Relaxed structures: amorphous Si77Li23 oxide

A learned potential made each cell by melting and quenching, and DFT then relaxed it at 0 K.

A cell of the glass, with its volume free (Li8O62Si29), relaxed in r2SCAN+rVV10:
99
Lattice="10.7203 0 0 0 10.7203 0 0 0 10.7203" pbc="T T T"
Li 2.869 5.855 0.05
O 0.59 1.585 0.097
Si 5.614 8.079 0.121
Si 8.491 8.349 0.217
Si 3.011 9.523 0.334
Si 1.745 2.701 0.492
Li 10.195 5.492 0.48
O 6.977 8.873 0.548
O 7.748 1.973 0.634
O 5.787 6.51 0.577
O 8.462 6.743 0.621
O 4.317 8.627 0.894
O 9.526 9.096 1.222
Li 9.669 1.362 1.344
O 7.425 4.485 1.382
Si 7.15 6.047 1.358
O 2.562 10.308 1.627
O 2.588 6.531 1.697
Si 7.665 2.967 1.978
O 1.952 2.849 2.054
Li 4.102 0.603 2.23
O 0.048 5.588 2.29
O 9.131 2.763 2.542
Li 4.039 7.432 2.515
Si 1.297 6.517 2.634
O 6.318 2.671 2.836
O 6.881 6.706 2.806
O 0.794 8.129 2.764
Si 10.07 8.85 2.76
Li 10.004 4.182 3.345
Li 2.359 9.387 3.266
O 3.995 2.161 3.445
O 10.306 10.319 3.403
O 5.409 0.138 3.61
Si 2.437 2.487 3.59
O 8.996 8.021 3.622
O 1.599 1.137 3.969
Si 5.711 1.741 4.08
Si 7.568 7.428 4.093
O 1.879 6.289 4.162
O 4.025 8.646 4.173
Si 0.285 0.446 4.605
O 1.891 3.68 4.573
O 6.63 8.641 4.572
Si 5.284 9.56 4.626
O 7.308 1.419 4.674
O 9.983 1.55 5.113
O 8.616 3.762 5.074
O 7.719 6.244 5.156
Si 1.804 5.15 5.305
Si 8.511 2.151 5.41
Li 3.76 7.276 5.54
O 5.111 2.054 5.62
O 0.773 10.178 5.822
Si 8.041 4.942 6.056
O 3.155 5.47 6.139
O 5.157 10.215 6.142
O 0.494 5.418 6.196
O 2.889 0.737 6.388
Si 4.49 0.933 6.588
O 6.697 4.334 6.735
O 8.356 1.98 7.033
O 9.546 7.614 6.954
Si 1.851 10.408 7.034
O 4.798 6.743 7.134
O 9.026 5.266 7.247
O 8.685 10.113 7.262
Si 10.4 6.242 7.429
O 7.053 8.18 7.352
O 2.637 9.081 7.558
Si 8.566 8.571 7.742
Si 3.59 5.504 7.754
O 0.911 7.325 7.911
Si 8.377 0.751 8.058
O 4.575 1.43 8.138
Si 5.964 7.282 8.088
O 2.292 4.495 8.176
Si 6.293 4.5 8.295
O 1.175 0.335 8.371
O 4.684 4.454 8.384
O 0.362 2.843 8.519
Si 2.152 7.938 8.655
O 6.727 6.002 8.775
O 3.153 6.665 8.94
O 7.067 0.754 9.008
Si 0.964 4.27 8.989
O 10.61 5.463 8.985
O 9.497 0.887 9.222
Si 0.283 1.389 9.192
O 6.909 3.387 9.289
O 5.38 8.222 9.275
O 8.837 8.516 9.377
Si 4.088 1.298 9.668
O 3.656 10.505 9.928
Si 6.786 1.967 10.055
O 2.947 2.312 10.207
O 1.996 8.596 10.154
O 1.271 4.164 10.631
O 5.314 1.686 10.655

A cell of the glass, with its volume free (Li10O63Si29), relaxed in r2SCAN+rVV10:
102
Lattice="11.1073 0 0 0 11.1073 0 0 0 11.1073" pbc="T T T"
O 0.979 0.609 0.207
Si 3.208 5.755 0.187
Li 8.809 3.674 0.319
Li 9.861 6.377 0.398
Si 1.659 10.31 0.603
Li 9.359 0.765 0.679
O 0.592 9.113 0.738
O 6.968 3.575 1.071
O 7.279 8.727 1.215
O 9.802 2.436 1.442
Li 0.952 2.27 1.495
O 0.029 6.662 1.674
O 3.229 5.94 1.826
Si 0.047 8.191 2.005
Li 1.188 5.256 2.076
O 2.283 10.643 2.062
O 9.671 8.791 2.316
O 2.406 3.02 2.373
Si 8.13 8.395 2.536
Si 6.618 3.263 2.589
O 3.605 8.577 2.592
O 5.089 2.712 2.812
O 5.459 6.782 2.905
O 8.02 6.812 2.921
Si 3.883 7.018 2.875
Si 9.398 2.645 2.977
O 7.804 2.315 3.236
O 1.017 8.624 3.25
Si 2.393 9.477 3.198
Si 3.572 2.931 3.417
O 9.794 4.128 3.536
O 6.658 4.549 3.635
Si 6.738 6.149 3.647
O 7.551 9.301 3.749
O 10.29 1.575 3.815
O 1.07 5.097 4.029
O 3.144 6.783 4.296
O 3.65 4.298 4.436
O 3.424 1.822 4.634
O 2.623 10.079 4.665
Si 10.736 4.644 4.785
Si 2.474 5.401 4.779
O 9.783 10.374 4.831
Si 8.339 9.684 5.099
Si 10.325 0.751 5.174
O 6.697 6.511 5.211
O 10.093 6.092 5.268
O 0.753 0.648 5.695
Li 5.423 4.19 5.667
O 10.982 3.608 5.925
O 8.746 8.329 5.866
O 7.418 10.752 5.916
Si 1.942 10.679 5.995
Si 3.501 1.945 6.237
O 2.164 5.566 6.348
O 9.401 1.313 6.402
Si 9.526 7.037 6.415
O 4.957 2.507 6.728
O 3.112 0.434 6.759
Si 6.766 6.481 6.815
O 2.445 3.007 6.89
O 1.328 9.482 6.881
Si 8.07 0.615 7.052
Li 0.558 2.317 7.07
O 5.807 5.275 7.291
O 8.35 6.256 7.292
O 6.279 7.929 7.361
Si 2.277 4.498 7.549
O 10.67 7.516 7.466
O 7.148 1.726 7.73
Si 0.539 8.674 8.037
Si 5.66 2.191 8.238
O 8.546 10.664 8.176
O 3.569 4.93 8.374
O 0.989 4.515 8.518
O 1.303 1.174 8.637
Li 3.137 0.478 8.842
O 4.204 8.67 8.789
Si 5.699 8.041 8.872
Si 5.08 5.05 8.97
O 1.648 7.964 8.963
O 10.819 9.699 8.975
O 4.778 1.227 9.086
O 5.882 3.599 9.1
Li 9.112 6.138 9.19
O 5.696 6.513 9.437
Si 9.564 10.607 9.395
Si 2.952 8.451 9.782
O 6.609 8.96 9.816
O 10.035 1.001 9.857
Si 0.53 1.437 9.963
Si 0.549 4.472 10.09
O 10.158 4.966 10.317
O 8.739 7.433 10.454
O 2.689 9.899 10.507
O 0.65 2.923 10.585
O 4.393 4.854 10.68
O 8.792 10.1 10.728
O 3.309 7.305 10.83
Si 7.872 8.701 10.807
O 1.707 5.193 11.002
Li 5.492 3.314 11.055

A cell of the glass, with its volume free (Li8O62Si29), relaxed in r2SCAN+rVV10:
99
Lattice="10.7318 0 0 0 10.7318 0 0 0 10.7318" pbc="T T T"
Si 3.843 5.917 0.251
Li 8.894 8.178 0.357
Li 0.795 1.448 0.625
O 2.579 2.034 0.622
O 7.158 2.079 0.586
O 3.642 4.381 0.765
O 3.405 9.625 0.815
O 1.053 8.385 0.876
O 9.181 0.538 0.972
O 9.871 4.898 1.149
Si 4.969 9.985 1.117
O 3.348 7.024 1.296
O 7.256 6.53 1.454
Si 2.497 8.419 1.486
O 5.714 8.631 1.589
Si 8.094 1.512 1.77
Li 2.849 0.64 1.937
Li 10.72 9.668 1.951
Li 2.558 3.624 2.111
O 9.035 8.908 2.116
O 4.817 0.257 2.411
O 8.901 2.74 2.427
O 0.775 0.62 2.462
Si 9.919 3.989 2.473
Si 6.313 7.386 2.463
O 0.677 3.281 2.553
O 5.199 6.299 2.914
O 7.232 0.837 2.975
O 2.479 8.77 3.086
Si 1.034 1.874 3.379
O 2.698 1.949 3.433
Si 8.666 8.562 3.604
Si 5.774 0.651 3.704
O 3.81 4.18 3.666
O 7.149 7.925 3.712
O 9.681 4.866 3.768
Si 4.275 5.685 4.075
O 9.717 7.465 4.197
O 5.179 2.06 4.301
O 2.85 6.447 4.266
Si 3.737 2.743 4.418
Si 2.909 8.062 4.473
O 8.66 9.776 4.702
O 4.467 8.303 4.815
O 0.543 2.14 4.912
Si 9.555 6.029 4.879
O 5.661 10.355 4.903
O 5.158 5.565 5.411
O 8.04 5.907 5.523
O 2.005 8.601 5.697
O 2.966 2.823 5.853
O 10.61 5.808 6.047
Si 5.237 9.134 6.052
O 1.933 0.453 6.178
O 7.589 0.915 6.228
Si 1.569 2.003 6.186
Si 8.137 10.128 6.177
O 7.366 3.485 6.376
O 6.856 9.228 6.681
Si 7.738 4.994 6.809
Si 2.358 9.764 6.788
Si 5.087 6.105 6.929
O 3.982 9.848 6.951
O 5.16 7.683 7.118
Si 7.623 2.144 7.239
O 9.423 10.003 7.189
O 3.773 5.42 7.532
O 0.939 2.464 7.596
O 9.134 2.245 7.74
O 6.414 5.465 7.672
Si 10.432 5.991 7.728
O 10.312 7.623 7.713
O 9.018 5.082 7.796
O 1.146 5.237 7.969
O 1.295 9.541 8.034
Si 10.427 9.145 8.137
Li 6.647 8.307 8.354
O 6.582 2.173 8.501
Si 2.596 5.056 8.549
Si 10.427 2.383 8.624
O 2.893 3.587 9.155
Li 6.13 3.983 9.248
O 7.775 0.372 9.514
O 10.529 1.062 9.584
O 10.248 6.124 9.615
O 10.219 3.522 9.746
O 9.832 9.407 9.685
O 2.746 6.141 9.783
O 7.461 7.593 9.811
Si 6.393 1.372 10.023
Si 9.237 0.157 10.107
O 5.029 2.48 10.204
O 7.832 4.93 10.219
Si 9.496 4.877 10.292
Li 0.969 7.06 10.339
O 5.368 5.951 10.399
Si 3.544 2.979 10.53
O 5.579 0.005 10.568
Si 6.983 6.319 10.592

A cell of the glass, with its volume free (Li8O62Si29), relaxed in r2SCAN+rVV10:
99
Lattice="11.3156 0 0 0 11.3156 0 0 0 11.3156" pbc="T T T"
Li 1.007 1.436 0
Si 9.061 2.14 0.101
Si 8.763 6.478 0.227
Si 1.632 7.892 0.315
O 10.309 1.189 0.407
O 6.14 4.366 0.37
O 9.313 7.976 0.411
O 2.848 4.384 0.724
O 2.963 8.412 0.92
O 10.523 10.101 1.136
O 4.779 6.301 1.214
O 5.907 2.051 1.398
O 8.86 3.082 1.359
O 0.388 7.791 1.378
O 9.034 5.636 1.579
Si 10.297 8.546 1.572
Si 10.804 0.299 1.7
Si 5.973 3.614 1.824
Si 3.691 5.234 1.823
O 1.021 0.629 1.859
Li 3.568 9.34 2.337
Si 8.735 4.3 2.426
O 4.608 4.101 2.567
O 2.615 6.006 2.704
O 9.716 0.626 2.846
O 7.161 4.084 2.846
O 9.653 8.447 3.032
Li 2.404 0.444 3.096
O 9.916 4.053 3.512
O 3.994 10.817 3.571
O 2.299 8.491 3.822
Li 6.121 6.306 3.951
O 7.947 6.518 3.976
Si 2.838 6.903 4.039
Si 9.116 0.581 4.336
Si 9.044 7.587 4.317
O 7.74 11.089 4.352
O 4.351 6.861 4.501
O 0.24 2.011 4.635
Si 10.298 3.084 4.749
O 1.451 10.924 4.826
O 8.985 2.109 4.925
O 1.693 6.314 5.038
O 10.387 6.998 5.037
O 5.877 9.41 5.004
Si 4.586 10.462 4.987
Si 2.017 9.41 5.16
O 10.206 11.159 5.295
O 8.446 8.719 5.365
Si 7.382 9.898 5.416
Si 0.316 0.593 5.482
Si 0.472 7.061 5.799
O 3.478 9.565 5.859
O 5.036 0.357 5.995
O 10.628 4.009 6.022
Li 4.849 7.888 6.002
O 0.937 8.607 6.063
O 7.288 10.627 6.876
O 0.548 0.92 7.026
O 1.77 3.855 7.094
Si 0.314 4.574 7.167
O 0.354 6.19 7.163
Si 6.032 0.271 7.285
O 5.474 7.348 7.645
O 6.526 1.765 7.676
O 4.371 3.416 7.918
Li 6.263 5.724 8.033
Si 2.788 3.281 8.242
O 1.891 10.338 8.155
Li 8.436 3.142 8.326
Si 1.35 0.559 8.406
O 2.52 1.706 8.491
O 10.85 4.221 8.534
Si 5.793 2.942 8.589
O 6.872 4.102 8.602
O 5.296 10.977 8.57
O 3.231 8.101 8.887
Si 4.801 7.633 9.045
Si 2.398 9.405 9.386
O 2.457 4.214 9.52
O 0.51 0.56 9.739
O 4.991 6.215 9.911
O 5.458 2.24 10.04
O 5.494 8.8 9.98
Si 4.982 10.334 10.02
O 9.398 3.077 10.13
Si 10.4 4.364 10.061
O 3.383 10.392 10.229
O 9.565 5.715 10.34
O 1.157 8.917 10.35
Li 11.096 10.327 10.48
Si 1.85 4.849 10.862
O 1.678 6.433 10.858
O 7.761 1.307 10.995
O 0.359 4.157 11.051
Si 6.157 1.399 11.239
O 7.197 6.659 11.219
O 5.637 11.189 11.222
Si 5.774 5.914 11.299

A cell of the glass, with its volume free (Li10O63Si29), relaxed in r2SCAN+rVV10:
102
Lattice="11.3346 0 0 0 11.3346 0 0 0 11.3346" pbc="T T T"
O 11.106 10.832 0.039
O 10.758 2.075 0.198
Si 9.212 5.88 0.271
O 1.842 0.865 0.492
Si 6.278 9.169 0.468
Si 3.415 1.075 0.646
O 7.696 5.427 0.6
O 3.638 2.65 0.807
Si 0.071 9.437 0.859
O 8.394 2.969 1.058
O 5.792 3.863 1.233
O 4.967 8.68 1.159
O 7.301 10.107 1.32
Li 2.975 8.31 1.388
Si 7.339 4.126 1.535
O 9.872 6.455 1.612
O 10.033 9.059 1.719
O 1.381 9.375 1.763
O 3.981 0.317 1.985
Si 4.404 3.487 1.97
O 3.512 4.677 2.471
Si 9.497 7.736 2.488
O 6.646 0.874 2.552
Li 4.821 7.483 2.597
Si 7.749 11.028 2.597
O 9.241 0.273 2.702
O 7.851 7.79 2.74
O 3.08 7.111 2.93
Si 5.099 0.935 3.038
Li 1.961 10.887 2.975
O 7.495 4.403 3.095
O 0.483 0.747 3.241
O 4.714 2.479 3.223
Li 1.997 8.392 3.649
Si 2.999 5.679 3.691
Si 10.476 0.142 3.792
Li 11.235 2.644 3.842
O 10.211 7.479 3.898
O 5.499 8.705 3.902
Si 7.111 8.547 3.981
O 7.67 10.081 3.973
O 9.809 3.787 4.248
O 5.032 0.033 4.345
O 1.615 5.262 4.352
Si 8.263 3.993 4.483
O 3.06 9.686 4.52
O 10.495 9.977 4.45
Li 11.046 5.222 4.635
Si 4.595 9.856 4.744
O 4.261 5.565 4.813
Si 10.888 8.486 5
O 10.048 1.044 5.117
O 7.391 2.732 5.119
O 1.047 8.151 5.244
O 7.503 7.871 5.376
O 7.881 5.25 5.456
Li 8.712 9.744 5.851
Li 1.417 6.316 6.022
Li 2.556 8.635 6.154
Si 7.359 6.495 6.287
O 9.971 8.341 6.345
O 5.163 9.723 6.287
O 6.826 0.485 6.368
Si 6.581 2.109 6.353
O 4.974 2.377 6.375
O 10.846 5.835 6.39
Si 4.279 5.947 6.417
Si 10.409 0.857 6.669
O 3.171 7.015 6.734
O 5.847 6.39 6.802
O 0.665 0.714 6.919
Si 10.062 6.911 7.191
Si 6.155 10.597 7.207
O 9.709 10.815 7.199
O 4.069 4.602 7.374
O 9.775 2.055 7.541
O 2.378 2.564 7.479
Si 3.963 3.024 7.505
O 8.412 6.716 7.546
O 7.461 9.711 7.68
O 7.215 2.609 7.781
Si 1.651 1.233 8.091
O 2.876 0.209 8.433
Si 8.734 10.421 8.451
O 5.44 11.133 8.535
Si 8.507 2.034 8.56
O 10.825 7.301 8.581
O 4.46 2.291 8.901
O 8.307 0.495 9.115
Si 4.265 0.695 9.152
Li 7.449 7.549 9.264
O 9.444 9.382 9.426
O 0.755 1.288 9.463
O 8.819 2.923 9.832
Si 10.263 8.05 9.871
O 6.74 8.795 10.384
O 9.112 7.046 10.483
O 4.226 0.421 10.741
Si 0.442 0.925 11.035
O 0.075 8.34 10.954
O 10.121 4.613 11.199
Si 9.549 3.091 11.255

A cell of the glass, with its volume free (Li8O62Si29), relaxed in r2SCAN+rVV10:
99
Lattice="11.1674 0 0 0 11.1674 0 0 0 11.1674" pbc="T T T"
O 8.317 3.896 0.22
Si 5.549 1.044 0.25
Li 8.752 1.827 0.268
Li 10.248 4.367 0.397
O 3.146 9.521 0.537
O 9.75 0.076 0.726
Si 7.074 4.726 0.74
O 2.895 3.699 0.858
O 1.824 0.753 1.067
O 6.907 1.409 1.093
O 4.478 0.434 1.277
Li 0.022 0.905 1.362
Si 2.988 10.911 1.394
Li 1.631 2.574 1.58
O 10.893 2.896 1.678
O 7.463 6.052 1.66
O 6.227 3.811 1.867
Li 4.183 4.762 1.934
Si 6.957 2.44 2.377
O 9.697 5.11 2.531
O 3.988 6.491 2.499
O 8.506 2.632 2.799
Si 9.919 3.47 2.796
O 2.815 10.43 2.924
Si 8.341 5.883 2.988
O 6.115 1.833 3.592
O 8.455 7.351 3.76
Si 4.309 7.102 3.897
O 5.893 7.534 4.098
O 7.717 4.908 4.153
Li 10.09 8.262 4.213
O 10.473 3.488 4.316
Si 3.489 10.04 4.314
O 3.539 8.457 4.437
O 4.978 10.73 4.455
Si 5.215 1.145 4.718
O 3.756 1.858 4.837
O 1.793 4.555 4.806
O 1.194 1.933 4.887
Si 7.244 7.675 4.89
O 3.991 6.027 5.105
Si 0.666 3.444 5.17
O 2.547 10.772 5.451
Si 2.456 1.221 5.599
O 7.523 9.094 5.614
Si 7.69 4.951 5.768
Si 2.602 5.602 5.783
O 10.345 7.673 5.847
O 7.38 6.536 6.079
O 1.693 6.882 6.138
O 5.916 1.381 6.151
O 6.672 3.858 6.297
O 9.072 4.74 6.579
O 0.304 3.762 6.715
Si 0.408 7.565 6.84
O 2.33 1.644 7.15
Li 9.119 6.919 7.054
Si 7.645 9.684 7.128
O 8.517 11.046 7.09
Si 6.134 2.604 7.176
O 2.98 4.867 7.168
O 9.611 2.215 7.512
Si 10.054 3.765 7.468
O 0.788 9.015 7.469
O 6.24 10.05 7.815
O 4.868 3.241 7.927
O 8.328 8.497 8.032
Si 8.563 1.151 8.11
O 11.078 6.642 8.108
O 7.172 1.988 8.252
Si 4.117 4.638 8.257
O 4.273 0.544 8.392
O 5.112 5.913 8.479
Si 2.731 1.014 8.578
O 10.088 4.408 8.935
O 1.818 10.919 8.927
Si 1.005 9.54 8.977
Si 5.224 10.545 8.959
O 4.305 9.29 9.322
Si 10.526 5.922 9.459
O 8.953 0.607 9.571
Si 8.145 8.023 9.613
O 3.437 4.45 9.714
O 10.787 9.823 9.739
O 2.549 2.072 9.773
O 9.115 6.743 9.764
O 1.873 8.397 9.759
O 6.61 7.593 9.856
Si 5.425 6.503 9.979
O 5.975 11.144 10.269
Si 3.344 8.596 10.416
O 8.448 9.293 10.548
Si 9.537 10.524 10.519
O 4.064 7.145 10.638
Si 3.457 3.1 10.659
O 0.251 5.694 10.733
O 4.933 2.404 10.777
O 5.933 5.271 10.893
Li 2.072 5.407 11.104
